Relaxed structures from a DFT study of the etch step (*N)2SiF2 + HCl(g) → (*N)SiClF2 + *NH (HCl breaking the Si-N back bond; once the site has reacted with 1 HF; the site also has a dative bond to *NH2) on β-Si3N4(0001) with 6.0 NH2 and 6.0 NH per nm²

They can include metastable forms and reference structures, such as a clean host or a free molecule. Learned potentials proposed many of the starting structures, and made any amorphous part.

A slab (ClF2H45N68Si45), relaxed in r2SCAN+rVV10 with the first 60 atoms held:
161
Lattice="13.1581 0 0 -6.5791 11.3953 0 0 0 25" pbc="T T F"
H 10.907 0.976 6
H 6.859 1.361 6
H 1.971 1.461 6
H 4.328 4.775 6
H 0.28 5.159 6
H 8.55 5.26 6
H -2.251 8.573 6
H 6.859 8.958 6
H 1.971 9.058 6
H 4.546 1.866 6.36
H -0.657 2.727 6.36
H 9.269 3.005 6.359
H -2.033 5.664 6.36
H 5.922 6.525 6.36
H 2.689 6.803 6.359
H 4.546 9.463 6.36
H -0.657 10.323 6.36
H -3.89 10.602 6.359
N 8.772 0 7.197
Si 10.487 0.212 7.197
Si 7.731 1.379 7.197
Si 1.52 2.207 7.197
N -0.203 2.392 7.197
N 4.609 2.426 7.197
N 8.752 2.779 7.197
N 2.193 3.798 7.197
Si 3.908 4.011 7.197
Si 1.152 5.177 7.197
Si 8.099 6.006 7.197
N -1.97 6.225 7.197
N 6.376 6.191 7.197
N 2.173 6.577 7.197
N -4.386 7.597 7.197
Si -2.672 7.809 7.197
Si 7.731 8.975 7.197
Si 1.52 9.804 7.197
N -0.203 9.989 7.197
N 4.609 10.023 7.197
N -4.406 10.375 7.197
N 4.386 0 8.649
N 10.985 1.02 8.649
N 1.97 1.372 8.649
N 6.783 1.406 8.649
Si 5.059 1.591 8.649
Si -1.152 2.42 8.649
Si 9.251 3.586 8.649
N -2.193 3.799 8.649
N 4.406 4.818 8.649
N 0.203 5.205 8.649
N 8.549 5.171 8.649
Si -1.52 5.389 8.649
Si 5.427 6.218 8.649
Si 2.672 7.384 8.649
N 4.386 7.597 8.649
N -2.173 8.617 8.649
N 1.97 8.969 8.649
N 6.782 9.003 8.649
Si 5.059 9.188 8.649
Si -1.152 10.017 8.649
Si -3.908 11.183 8.649
Si 10.491 0.191 10.094
Si 7.741 1.376 10.096
Si 1.52 2.198 10.135
N -0.213 2.398 10.087
N 4.624 2.418 10.095
N 8.768 2.781 10.096
N 2.197 3.791 10.117
Si 3.912 4.001 10.097
Si 1.166 5.177 10.094
Si 8.086 6.013 10.098
N -1.953 6.218 10.093
N 6.362 6.19 10.092
N 2.173 6.59 10.094
N -4.384 7.599 10.116
Si -2.666 7.805 10.105
Si 7.74 8.989 10.1
Si 1.497 9.8 10.103
N -0.226 9.992 10.1
N 4.62 10.009 10.097
N -4.405 10.401 10.11
N 2.198 11.386 10.12
N 6.807 1.381 11.545
Si -1.197 2.416 11.488
Si 9.242 3.608 11.546
N 4.39 4.826 11.537
N 8.54 5.178 11.549
Si -1.491 5.397 11.548
N 6.785 8.971 11.54
N 10.991 0.999 11.557
N 1.918 1.399 11.618
Si 5.091 1.596 11.553
N -2.191 3.808 11.635
N 0.225 5.17 11.551
Si 5.414 6.21 11.55
Si 2.66 7.397 11.557
N -2.183 8.608 11.559
N 1.945 8.969 11.556
Si 5.077 9.174 11.554
Si -1.183 10.015 11.563
Si -3.937 11.222 11.586
N 4.373 0.019 11.665
N 4.378 7.596 11.653
N 4.7 2.533 12.926
N 8.75 2.722 12.921
N 6.414 6.182 12.938
N -1.993 6.267 12.921
N 2.154 6.53 12.944
N -0.169 10.01 12.944
N 4.581 10.046 12.944
N -4.485 10.312 12.929
Si 10.458 0.199 13.012
Si 7.724 1.361 13.015
N -0.201 2.404 12.959
Si 3.921 4.047 13.008
Si 1.166 5.147 13.012
Si 8.11 6.002 13.013
Si -2.689 7.827 13.036
Si 7.699 8.925 13.013
Si 1.524 9.796 13.019
N 8.769 7.581 13.146
Si 1.621 2.178 13.225
N 2.218 3.784 13.15
N 2.183 11.388 13.15
H -0.395 3.283 13.477
H -0.722 1.737 13.6
H 2.904 6.498 13.634
H 6.079 6.856 13.628
H 4.177 9.406 13.627
H -0.516 10.664 13.642
H 4.434 1.911 13.679
H -2.28 5.64 13.664
H 9.1 3.145 13.771
H -4.078 10.633 13.794
F 2.694 1.195 13.993
N 11.127 0.98 14.413
N 0.132 5.004 14.383
N 4.291 4.95 14.431
N 6.714 8.799 14.425
N 2.104 8.991 14.429
N 6.783 1.317 14.461
N 8.625 5.165 14.452
N -2.2 8.501 14.533
H 5.252 5.177 14.634
H -0.466 5.776 14.636
H 1.782 8.053 14.618
H -1.258 8.859 14.596
H 6.124 9.588 14.642
H 6.187 2.097 14.69
H 7.983 4.474 14.818
H 10.613 1.713 14.88
F 1.006 2.301 14.943
H -2.839 9.091 15.043
H 11.585 0.396 15.102
H 0.527 4.536 15.186
H 8.886 5.8 15.196
H 7.246 8.55 15.249
H 7.263 0.961 15.275
H 3.785 4.666 15.257
H 2.126 9.552 15.268
H 0.825 1.137 15.845
Cl 0.535 0.095 16.655

A slab (ClF2H45N68Si45), relaxed in r2SCAN+rVV10 with the first 60 atoms held:
161
Lattice="13.1581 0 0 -6.5791 11.3953 0 0 0 25" pbc="T T F"
H 10.907 0.976 6
H 6.859 1.361 6
H 1.971 1.461 6
H 4.328 4.775 6
H 0.28 5.159 6
H 8.55 5.26 6
H -2.251 8.573 6
H 6.859 8.958 6
H 1.971 9.058 6
H 4.546 1.866 6.36
H -0.657 2.727 6.36
H 9.269 3.005 6.359
H -2.033 5.664 6.36
H 5.922 6.525 6.36
H 2.689 6.803 6.359
H 4.546 9.463 6.36
H -0.657 10.323 6.36
H -3.89 10.602 6.359
N 8.772 0 7.197
Si 10.487 0.212 7.197
Si 7.731 1.379 7.197
Si 1.52 2.207 7.197
N -0.203 2.392 7.197
N 4.609 2.426 7.197
N 8.752 2.779 7.197
N 2.193 3.798 7.197
Si 3.908 4.011 7.197
Si 1.152 5.177 7.197
Si 8.099 6.006 7.197
N -1.97 6.225 7.197
N 6.376 6.191 7.197
N 2.173 6.577 7.197
N -4.386 7.597 7.197
Si -2.672 7.809 7.197
Si 7.731 8.975 7.197
Si 1.52 9.804 7.197
N -0.203 9.989 7.197
N 4.609 10.023 7.197
N -4.406 10.375 7.197
N 4.386 0 8.649
N 10.985 1.02 8.649
N 1.97 1.372 8.649
N 6.783 1.406 8.649
Si 5.059 1.591 8.649
Si -1.152 2.42 8.649
Si 9.251 3.586 8.649
N -2.193 3.799 8.649
N 4.406 4.818 8.649
N 0.203 5.205 8.649
N 8.549 5.171 8.649
Si -1.52 5.389 8.649
Si 5.427 6.218 8.649
Si 2.672 7.384 8.649
N 4.386 7.597 8.649
N -2.173 8.617 8.649
N 1.97 8.969 8.649
N 6.782 9.003 8.649
Si 5.059 9.188 8.649
Si -1.152 10.017 8.649
Si -3.908 11.183 8.649
Si 10.504 0.195 10.107
Si 7.746 1.378 10.097
Si 1.507 2.191 10.132
N -0.222 2.41 10.104
N 4.622 2.42 10.089
N 8.76 2.786 10.091
Si 3.911 3.998 10.102
Si 1.161 5.181 10.098
Si 8.076 6.01 10.1
N -1.958 6.225 10.08
N 6.348 6.178 10.1
N 2.177 6.585 10.092
N 8.768 7.594 10.115
Si -2.671 7.808 10.101
Si 7.738 8.983 10.1
Si 1.507 9.801 10.104
N -0.214 9.991 10.092
N 4.628 10.01 10.099
N -4.386 10.377 10.092
N 2.208 11.39 10.129
N 2.19 3.785 10.165
N 6.816 1.402 11.547
Si 5.103 1.595 11.541
Si -1.226 2.454 11.504
Si 9.211 3.617 11.546
N 0.206 5.182 11.546
Si -1.521 5.412 11.537
N -2.174 8.607 11.547
N 4.403 0.02 11.623
N 11.012 1.006 11.575
N 1.898 1.337 11.591
N 10.929 3.831 11.609
N 4.361 4.81 11.56
N 8.508 5.181 11.552
Si 5.403 6.198 11.566
Si 2.672 7.399 11.552
N 4.386 7.597 11.648
N 1.95 8.967 11.557
N 6.802 9.002 11.552
Si 5.089 9.179 11.561
Si -1.164 10.005 11.555
Si -3.886 11.175 11.554
N 4.645 2.494 12.91
N 8.738 2.729 12.923
N 6.402 6.189 12.95
N -2.025 6.275 12.904
N 2.183 6.497 12.919
N -0.155 10.011 12.933
N 4.573 10.044 12.939
N -4.31 10.248 12.912
Si 10.472 0.203 13.034
Si 7.722 1.36 13.026
N -0.281 2.595 13.017
Si 3.907 4.011 13.032
Si 1.104 5.199 13.021
Si 8.101 6.006 13.026
Si -2.7 7.844 13.034
Si 7.736 8.958 13.021
Si 1.537 9.798 13.026
N 8.758 7.584 13.145
Si 1.423 1.877 13.174
N 2.192 11.394 13.168
N 2.114 3.71 13.321
H -0.38 3.549 13.416
H -2.355 5.648 13.632
H 2.915 6.46 13.631
H 6.054 6.847 13.646
H 4.191 9.407 13.637
H -0.523 10.632 13.649
H 4.352 1.869 13.652
H -0.895 2.06 13.678
H 9.278 2.996 13.735
F 0.558 0.606 13.841
H -4.105 10.723 13.781
F 2.62 1.439 14.205
H 2.113 3.704 14.407
N 4.256 4.914 14.437
N 0.078 5.118 14.378
N 8.652 5.181 14.444
N 6.758 8.911 14.433
N 2.103 8.975 14.426
N 11.033 1.03 14.454
N 6.761 1.307 14.451
H -0.555 5.885 14.548
N -2.173 8.475 14.536
H 5.219 5.145 14.623
H 1.79 8.036 14.622
H -1.195 8.719 14.607
H 6.165 9.705 14.615
H 6.143 2.068 14.687
H 8.12 4.386 14.767
H 11.829 0.636 14.937
H -2.732 9.176 14.997
H 10.347 1.353 15.119
H 0.516 4.764 15.24
H 8.855 5.8 15.218
H 7.192 0.911 15.273
H 3.748 4.638 15.282
H 7.25 8.63 15.271
H 2.161 9.524 15.272
Cl 1.967 3.658 16.382

A slab (ClF2H45N68Si45), relaxed in r2SCAN+rVV10 with the first 60 atoms held:
161
Lattice="13.1581 0 0 -6.5791 11.3953 0 0 0 25" pbc="T T F"
H 10.907 0.976 6
H 6.859 1.361 6
H 1.971 1.461 6
H 4.328 4.775 6
H 0.28 5.159 6
H 8.55 5.26 6
H -2.251 8.573 6
H 6.859 8.958 6
H 1.971 9.058 6
H 4.546 1.866 6.36
H -0.657 2.727 6.36
H 9.269 3.005 6.359
H -2.033 5.664 6.36
H 5.922 6.525 6.36
H 2.689 6.803 6.359
H 4.546 9.463 6.36
H -0.657 10.323 6.36
H -3.89 10.602 6.359
N 8.772 0 7.197
Si 10.487 0.212 7.197
Si 7.731 1.379 7.197
Si 1.52 2.207 7.197
N -0.203 2.392 7.197
N 4.609 2.426 7.197
N 8.752 2.779 7.197
N 2.193 3.798 7.197
Si 3.908 4.011 7.197
Si 1.152 5.177 7.197
Si 8.099 6.006 7.197
N -1.97 6.225 7.197
N 6.376 6.191 7.197
N 2.173 6.577 7.197
N -4.386 7.597 7.197
Si -2.672 7.809 7.197
Si 7.731 8.975 7.197
Si 1.52 9.804 7.197
N -0.203 9.989 7.197
N 4.609 10.023 7.197
N -4.406 10.375 7.197
N 4.386 0 8.649
N 10.985 1.02 8.649
N 1.97 1.372 8.649
N 6.783 1.406 8.649
Si 5.059 1.591 8.649
Si -1.152 2.42 8.649
Si 9.251 3.586 8.649
N -2.193 3.799 8.649
N 4.406 4.818 8.649
N 0.203 5.205 8.649
N 8.549 5.171 8.649
Si -1.52 5.389 8.649
Si 5.427 6.218 8.649
Si 2.672 7.384 8.649
N 4.386 7.597 8.649
N -2.173 8.617 8.649
N 1.97 8.969 8.649
N 6.782 9.003 8.649
Si 5.059 9.188 8.649
Si -1.152 10.017 8.649
Si -3.908 11.183 8.649
Si 10.491 0.191 10.094
Si 7.741 1.376 10.096
Si 1.52 2.198 10.135
N -0.214 2.397 10.088
N 4.624 2.418 10.095
N 8.768 2.781 10.096
N 2.197 3.792 10.116
Si 3.912 4.001 10.097
Si 1.166 5.177 10.095
Si 8.086 6.013 10.098
N -1.953 6.219 10.093
N 6.362 6.19 10.092
N 2.173 6.59 10.094
N -4.384 7.599 10.117
Si -2.666 7.805 10.105
Si 7.74 8.989 10.1
Si 1.497 9.799 10.103
N -0.226 9.991 10.1
N 4.62 10.009 10.097
N -4.405 10.401 10.11
N 2.198 11.386 10.121
N 6.807 1.382 11.545
Si -1.197 2.415 11.488
Si 9.243 3.608 11.546
N 4.39 4.826 11.537
N 8.539 5.178 11.549
Si -1.491 5.396 11.547
N 6.785 8.972 11.541
N 10.991 0.998 11.557
N 1.918 1.398 11.618
Si 5.092 1.596 11.553
N -2.191 3.807 11.635
N 0.225 5.17 11.551
Si 5.414 6.21 11.55
Si 2.66 7.397 11.557
N -2.183 8.607 11.559
N 1.944 8.969 11.556
Si 5.076 9.174 11.555
Si -1.184 10.015 11.563
Si -3.936 11.222 11.585
N 4.374 0.02 11.664
N 4.378 7.596 11.653
N 4.7 2.533 12.926
N 8.751 2.721 12.921
N 6.414 6.182 12.939
N -1.993 6.267 12.921
N 2.154 6.53 12.944
N -0.17 10.01 12.944
N 4.576 10.044 12.943
N -4.479 10.31 12.929
Si 10.457 0.199 13.012
Si 7.723 1.362 13.016
N -0.201 2.402 12.959
Si 3.921 4.047 13.007
Si 1.166 5.147 13.012
Si 8.11 6.002 13.013
Si -2.689 7.827 13.036
Si 7.701 8.926 13.014
Si 1.523 9.796 13.019
N 2.217 3.784 13.149
N 8.768 7.581 13.147
Si 1.62 2.178 13.225
N 2.182 11.388 13.151
H -0.395 3.281 13.478
H -0.722 1.735 13.6
H 2.904 6.498 13.634
H 6.079 6.857 13.628
H 4.174 9.404 13.628
H -0.517 10.665 13.642
H 4.434 1.911 13.678
H -2.28 5.639 13.664
H 9.102 3.143 13.771
H -4.074 10.633 13.795
F 2.693 1.195 13.994
N 11.126 0.98 14.412
N 4.29 4.95 14.431
N 0.132 5.004 14.383
N 6.716 8.803 14.425
N 2.101 8.991 14.43
N 6.782 1.318 14.461
N 8.625 5.165 14.453
N -2.199 8.501 14.534
H 5.25 5.176 14.635
H -0.467 5.775 14.636
H 1.78 8.052 14.617
H -1.258 8.86 14.595
H 6.124 9.591 14.642
H 6.187 2.099 14.69
H 7.984 4.474 14.819
H 10.611 1.714 14.878
F 1.006 2.302 14.944
H -2.839 9.09 15.044
H 11.582 0.396 15.103
H 0.525 4.533 15.185
H 8.885 5.801 15.196
H 7.263 0.963 15.275
H 3.783 4.663 15.257
H 7.247 8.555 15.25
H 2.115 9.551 15.27
H 0.824 1.139 15.846
Cl 0.534 0.1 16.66

A slab (ClF2H45N68Si45), relaxed in r2SCAN+rVV10 with the first 60 atoms held:
161
Lattice="13.1581 0 0 -6.5791 11.3953 0 0 0 25" pbc="T T F"
H 10.907 0.976 6
H 6.859 1.361 6
H 1.971 1.461 6
H 4.328 4.775 6
H 0.28 5.159 6
H 8.55 5.26 6
H -2.251 8.573 6
H 6.859 8.958 6
H 1.971 9.058 6
H 4.546 1.866 6.36
H -0.657 2.727 6.36
H 9.269 3.005 6.359
H -2.033 5.664 6.36
H 5.922 6.525 6.36
H 2.689 6.803 6.359
H 4.546 9.463 6.36
H -0.657 10.323 6.36
H -3.89 10.602 6.359
N 8.772 0 7.197
Si 10.487 0.212 7.197
Si 7.731 1.379 7.197
Si 1.52 2.207 7.197
N -0.203 2.392 7.197
N 4.609 2.426 7.197
N 8.752 2.779 7.197
N 2.193 3.798 7.197
Si 3.908 4.011 7.197
Si 1.152 5.177 7.197
Si 8.099 6.006 7.197
N -1.97 6.225 7.197
N 6.376 6.191 7.197
N 2.173 6.577 7.197
N -4.386 7.597 7.197
Si -2.672 7.809 7.197
Si 7.731 8.975 7.197
Si 1.52 9.804 7.197
N -0.203 9.989 7.197
N 4.609 10.023 7.197
N -4.406 10.375 7.197
N 4.386 0 8.649
N 10.985 1.02 8.649
N 1.97 1.372 8.649
N 6.783 1.406 8.649
Si 5.059 1.591 8.649
Si -1.152 2.42 8.649
Si 9.251 3.586 8.649
N -2.193 3.799 8.649
N 4.406 4.818 8.649
N 0.203 5.205 8.649
N 8.549 5.171 8.649
Si -1.52 5.389 8.649
Si 5.427 6.218 8.649
Si 2.672 7.384 8.649
N 4.386 7.597 8.649
N -2.173 8.617 8.649
N 1.97 8.969 8.649
N 6.782 9.003 8.649
Si 5.059 9.188 8.649
Si -1.152 10.017 8.649
Si -3.908 11.183 8.649
N 8.789 0.009 10.146
Si 10.514 0.209 10.119
Si 7.738 1.39 10.104
Si 1.511 2.205 10.094
N -0.217 2.406 10.118
N 4.633 2.425 10.09
N 8.765 2.787 10.096
Si 3.912 3.999 10.112
Si 1.157 5.187 10.111
Si 8.073 5.999 10.103
N -1.96 6.225 10.078
N 6.345 6.16 10.105
N 2.177 6.59 10.09
N 8.765 7.583 10.117
Si -2.675 7.804 10.098
Si 7.737 8.971 10.097
Si 1.515 9.81 10.102
N -0.208 9.988 10.091
N 4.627 10.016 10.098
N -4.386 10.358 10.084
N 2.19 3.795 10.157
N 2.009 1.323 11.455
Si 5.077 1.587 11.546
Si 9.239 3.613 11.547
Si -1.516 5.414 11.534
Si 2.685 7.405 11.538
N -2.18 8.606 11.546
N 6.8 8.994 11.548
Si 5.091 9.172 11.549
Si -3.876 11.156 11.536
N 11.042 1.005 11.604
N 6.8 1.429 11.562
Si -1.162 2.45 11.567
N -2.203 3.824 11.606
N 4.349 4.791 11.595
N 0.21 5.217 11.571
N 8.519 5.174 11.556
Si 5.396 6.178 11.571
N 4.396 7.592 11.631
N 1.963 8.974 11.553
Si -1.154 9.993 11.554
N -2.163 11.389 11.635
H 2.42 1.966 12.122
N 4.464 2.439 12.897
N 8.762 2.722 12.926
N 6.411 6.199 12.944
N -2.057 6.272 12.891
N 2.227 6.513 12.908
N -0.148 9.998 12.937
N 4.572 10.025 12.938
N -4.361 10.285 12.917
Si 10.471 0.184 13.039
Si 7.724 1.369 13.027
Si 8.108 6.011 13.019
Si -2.706 7.845 13.029
Si 7.726 8.965 13.018
Si 1.543 9.795 13.022
Si 3.817 4.015 13.08
Si 1.116 5.244 13.057
N 8.767 0.001 13.174
N -0.37 2.668 13.195
N 8.754 7.597 13.154
N 2.073 3.81 13.389
H -0.702 3.598 13.478
H -2.353 5.65 13.637
H 2.962 6.485 13.615
H 6.071 6.873 13.63
H 4.164 9.384 13.617
H -0.507 10.654 13.628
H 4.233 1.823 13.671
H -1.002 2.062 13.779
H 9.263 3.022 13.752
H -4.221 10.808 13.771
F 1.098 0.958 14.147
Si 1.262 2.553 14.275
N 6.735 1.334 14.431
N 4.336 4.926 14.443
N 8.639 5.18 14.447
N 0.084 5.409 14.412
N 6.749 8.91 14.434
N 2.116 8.97 14.423
N 11.052 0.93 14.498
H 5.322 5.135 14.501
H -0.537 6.202 14.466
N -2.163 8.487 14.525
H -1.198 8.789 14.54
H 6.046 2.047 14.618
H 1.803 8.024 14.588
H 6.081 9.647 14.592
H 8.079 4.397 14.758
H 11.809 0.479 14.992
H -2.735 9.193 14.965
H 10.388 1.31 15.156
H 8.81 5.806 15.223
H 7.126 0.956 15.28
H 3.984 4.549 15.315
H 0.41 5.11 15.318
H 7.243 8.667 15.281
H 2.105 9.512 15.276
F 0.395 2.977 15.562
Cl 3.021 2.096 15.654

A slab (ClF2H45N68Si45), relaxed in r2SCAN+rVV10 with the first 60 atoms held:
161
Lattice="13.1581 0 0 -6.5791 11.3953 0 0 0 25" pbc="T T F"
H 10.907 0.976 6
H 6.859 1.361 6
H 1.971 1.461 6
H 4.328 4.775 6
H 0.28 5.159 6
H 8.55 5.26 6
H -2.251 8.573 6
H 6.859 8.958 6
H 1.971 9.058 6
H 4.546 1.866 6.36
H -0.657 2.727 6.36
H 9.268 3.005 6.359
H -2.033 5.664 6.36
H 5.922 6.525 6.36
H 2.69 6.803 6.359
H 4.546 9.463 6.36
H -0.657 10.323 6.36
H -3.89 10.602 6.359
N 8.772 0 7.197
Si 10.487 0.212 7.197
Si 7.731 1.378 7.197
Si 1.52 2.207 7.197
N -0.203 2.392 7.197
N 4.609 2.426 7.197
N 8.752 2.779 7.197
N 2.193 3.798 7.197
Si 3.908 4.011 7.197
Si 1.152 5.177 7.197
Si 8.099 6.006 7.197
N -1.97 6.225 7.197
N 6.376 6.19 7.197
N 2.173 6.577 7.197
N -4.386 7.597 7.197
Si -2.672 7.809 7.197
Si 7.731 8.975 7.197
Si 1.52 9.804 7.197
N -0.203 9.989 7.197
N 4.609 10.023 7.197
N -4.406 10.375 7.197
N 4.386 0 8.649
N 10.985 1.02 8.649
N 1.97 1.372 8.649
N 6.782 1.406 8.649
Si 5.059 1.591 8.649
Si -1.152 2.42 8.649
Si 9.251 3.586 8.649
N -2.193 3.798 8.649
N 4.406 4.818 8.649
N 0.203 5.205 8.649
N 8.549 5.171 8.649
Si -1.52 5.39 8.649
Si 5.427 6.218 8.649
Si 2.672 7.384 8.649
N 4.386 7.597 8.649
N -2.173 8.617 8.649
N 1.97 8.969 8.649
N 6.782 9.003 8.649
Si 5.059 9.188 8.649
Si -1.152 10.017 8.649
Si -3.908 11.183 8.649
N 8.789 0.009 10.148
Si 10.514 0.208 10.12
Si 7.735 1.39 10.105
Si 1.51 2.208 10.09
N -0.218 2.409 10.117
N 4.632 2.422 10.092
N 8.763 2.787 10.095
Si 3.912 3.998 10.113
Si 1.157 5.188 10.11
Si 8.074 5.997 10.105
N -1.961 6.221 10.08
N 6.346 6.159 10.104
N 2.176 6.591 10.09
N 8.767 7.583 10.128
Si -2.672 7.801 10.098
Si 7.74 8.974 10.099
Si 1.515 9.81 10.103
N -0.209 9.99 10.092
N 4.627 10.015 10.099
N -4.388 10.36 10.079
N 2.189 3.797 10.156
N 2 1.32 11.444
Si 9.241 3.608 11.546
Si -1.517 5.407 11.535
Si 2.686 7.405 11.538
N -2.166 8.596 11.548
Si 5.094 9.169 11.548
Si -3.888 11.157 11.537
N 11.044 1 11.607
N 6.796 1.429 11.565
Si 5.069 1.583 11.552
Si -1.156 2.444 11.57
N -2.202 3.817 11.609
N 4.353 4.787 11.595
N 0.209 5.219 11.571
N 8.519 5.169 11.558
Si 5.397 6.177 11.57
N 4.398 7.59 11.627
N 1.963 8.974 11.553
N 6.805 9.002 11.553
Si -1.153 9.994 11.556
N -2.17 11.383 11.645
H 2.36 1.956 12.144
N 4.459 2.435 12.906
N 8.767 2.713 12.924
N 6.414 6.208 12.94
N -2.072 6.259 12.893
N 2.229 6.513 12.908
N -0.148 9.991 12.938
N 4.569 10.017 12.936
N -4.37 10.278 12.902
Si 10.473 0.176 13.04
Si 7.722 1.363 13.028
Si 8.107 6.004 13.022
Si -2.703 7.842 13.018
Si 7.728 8.961 13.025
Si 1.543 9.791 13.024
Si 3.821 4.015 13.083
Si 1.119 5.243 13.056
N -0.359 2.656 13.194
N 8.76 7.587 13.191
N 2.189 11.392 13.179
N 2.078 3.816 13.393
H -0.695 3.583 13.481
H -2.41 5.628 13.615
H 2.969 6.476 13.609
H 6.078 6.888 13.622
H 4.161 9.374 13.614
H -0.517 10.632 13.637
H 4.219 1.817 13.676
H 9.344 2.935 13.725
H -3.81 10.473 13.723
H -0.983 2.051 13.78
F 1.184 0.977 14.152
Si 1.285 2.565 14.304
N 6.734 1.33 14.431
N 4.343 4.937 14.437
N 8.637 5.153 14.441
N 0.076 5.408 14.404
H -0.556 6.193 14.425
N -2.214 8.671 14.442
N 6.729 8.887 14.431
N 2.116 8.967 14.425
N 11.053 0.913 14.504
H 5.33 5.149 14.487
H 6.04 2.038 14.616
H 1.813 8.019 14.592
H -1.238 8.861 14.607
H 6.069 9.636 14.572
H 8.131 4.31 14.675
H 11.834 0.474 14.974
H 10.388 1.249 15.183
H 7.122 0.95 15.28
H 4.002 4.556 15.311
H 0.402 5.135 15.317
H 8.69 5.752 15.255
H -2.714 8.459 15.292
H 7.234 8.687 15.283
H 2.125 9.51 15.277
F 0.373 2.979 15.563
Cl 3.022 2.197 15.72

A slab (ClF2H45N68Si45), relaxed in r2SCAN+rVV10 with the first 60 atoms held:
161
Lattice="13.1581 0 0 -6.5791 11.3953 0 0 0 25" pbc="T T F"
H 10.907 0.976 6
H 6.859 1.361 6
H 1.971 1.461 6
H 4.328 4.775 6
H 0.28 5.159 6
H 8.55 5.26 6
H -2.251 8.573 6
H 6.859 8.958 6
H 1.971 9.058 6
H 4.546 1.866 6.36
H -0.657 2.727 6.36
H 9.269 3.005 6.359
H -2.033 5.664 6.36
H 5.922 6.525 6.36
H 2.689 6.803 6.359
H 4.546 9.463 6.36
H -0.657 10.323 6.36
H -3.89 10.602 6.359
N 8.772 0 7.197
Si 10.487 0.212 7.197
Si 7.731 1.379 7.197
Si 1.52 2.207 7.197
N -0.203 2.392 7.197
N 4.609 2.426 7.197
N 8.752 2.779 7.197
N 2.193 3.798 7.197
Si 3.908 4.011 7.197
Si 1.152 5.177 7.197
Si 8.099 6.006 7.197
N -1.97 6.225 7.197
N 6.376 6.191 7.197
N 2.173 6.577 7.197
N -4.386 7.597 7.197
Si -2.672 7.809 7.197
Si 7.731 8.975 7.197
Si 1.52 9.804 7.197
N -0.203 9.989 7.197
N 4.609 10.023 7.197
N -4.406 10.375 7.197
N 4.386 0 8.649
N 10.985 1.02 8.649
N 1.97 1.372 8.649
N 6.783 1.406 8.649
Si 5.059 1.591 8.649
Si -1.152 2.42 8.649
Si 9.251 3.586 8.649
N -2.193 3.799 8.649
N 4.406 4.818 8.649
N 0.203 5.205 8.649
N 8.549 5.171 8.649
Si -1.52 5.389 8.649
Si 5.427 6.218 8.649
Si 2.672 7.384 8.649
N 4.386 7.597 8.649
N -2.173 8.617 8.649
N 1.97 8.969 8.649
N 6.782 9.003 8.649
Si 5.059 9.188 8.649
Si -1.152 10.017 8.649
Si -3.908 11.183 8.649
N 8.77 0.005 10.121
Si 10.489 0.198 10.1
Si 7.737 1.395 10.102
Si 1.509 2.214 10.093
N -0.217 2.4 10.091
N 4.635 2.417 10.096
N 8.761 2.796 10.098
Si 3.928 3.997 10.122
Si 1.168 5.188 10.092
Si 8.083 6.006 10.1
N -1.949 6.212 10.099
N 6.355 6.18 10.096
N 2.177 6.597 10.101
N 8.774 7.592 10.127
Si -2.664 7.797 10.104
Si 7.74 8.982 10.102
Si 1.509 9.812 10.097
N -0.214 9.985 10.091
N 4.619 10.008 10.097
N -4.389 10.373 10.092
N 2.203 3.804 10.169
N 2.018 1.346 11.458
Si -1.168 2.404 11.543
N 0.227 5.19 11.547
N 10.974 1.004 11.552
N 6.796 1.426 11.558
Si 5.073 1.567 11.551
Si 9.249 3.607 11.557
N 4.406 4.794 11.597
N 8.552 5.185 11.551
Si -1.501 5.385 11.561
Si 5.416 6.209 11.564
Si 2.66 7.423 11.557
N -2.155 8.592 11.556
N 1.963 8.995 11.554
N 6.806 9.021 11.56
Si 5.087 9.185 11.56
Si -1.145 9.991 11.558
Si -3.892 11.176 11.551
N -2.188 3.8 11.662
N 4.381 7.598 11.658
N -2.173 11.371 11.651
H 2.267 1.972 12.219
N -0.185 2.43 12.936
N 4.504 2.412 12.918
N 8.747 2.734 12.94
N 6.464 6.267 12.902
N -0.143 9.998 12.942
N 4.583 10.06 12.939
Si 10.475 0.224 13.021
Si 7.716 1.37 13.023
H 0.473 1.664 13.02
Si 1.178 5.156 12.97
Si 8.146 6.039 13.005
N -1.979 6.255 12.955
N 2.117 6.577 12.953
Si -2.648 7.836 13.035
Si 7.739 8.982 13.032
Si 1.55 9.812 13.028
N -4.427 10.376 12.963
Si 3.99 4.026 13.111
N 8.771 0.013 13.177
N -4.354 7.623 13.177
N 2.291 3.957 13.508
H 9.483 2.731 13.641
H -2.428 5.643 13.636
H 2.884 6.52 13.624
H 6.102 6.899 13.614
H 4.198 9.43 13.641
H -0.507 10.652 13.633
H 4.182 1.797 13.657
H -3.721 10.391 13.695
H -0.759 2.463 13.766
N 6.718 1.305 14.427
H -0.657 4.488 14.376
N 4.651 4.879 14.438
N 8.691 5.197 14.417
N -2.214 8.731 14.441
N 6.74 8.875 14.438
N 2.134 9.012 14.44
N 10.909 1.072 14.477
N 0.252 4.921 14.488
H 5.642 5.059 14.458
H 6.065 2.053 14.607
H 8.344 4.259 14.558
H 1.838 8.071 14.645
H -1.237 8.904 14.621
H 6.101 9.638 14.607
H 11.848 0.992 14.845
Si 1.709 3.625 15.11
H 0.122 5.751 15.056
H 10.254 0.905 15.229
H 7.174 1.007 15.277
H 8.631 5.737 15.27
H -2.704 8.463 15.283
H 7.244 8.642 15.282
H 2.171 9.578 15.275
H 4.278 4.691 15.357
F 2.907 2.579 15.513
F 0.537 2.619 15.574
Cl 2.145 4.98 16.674
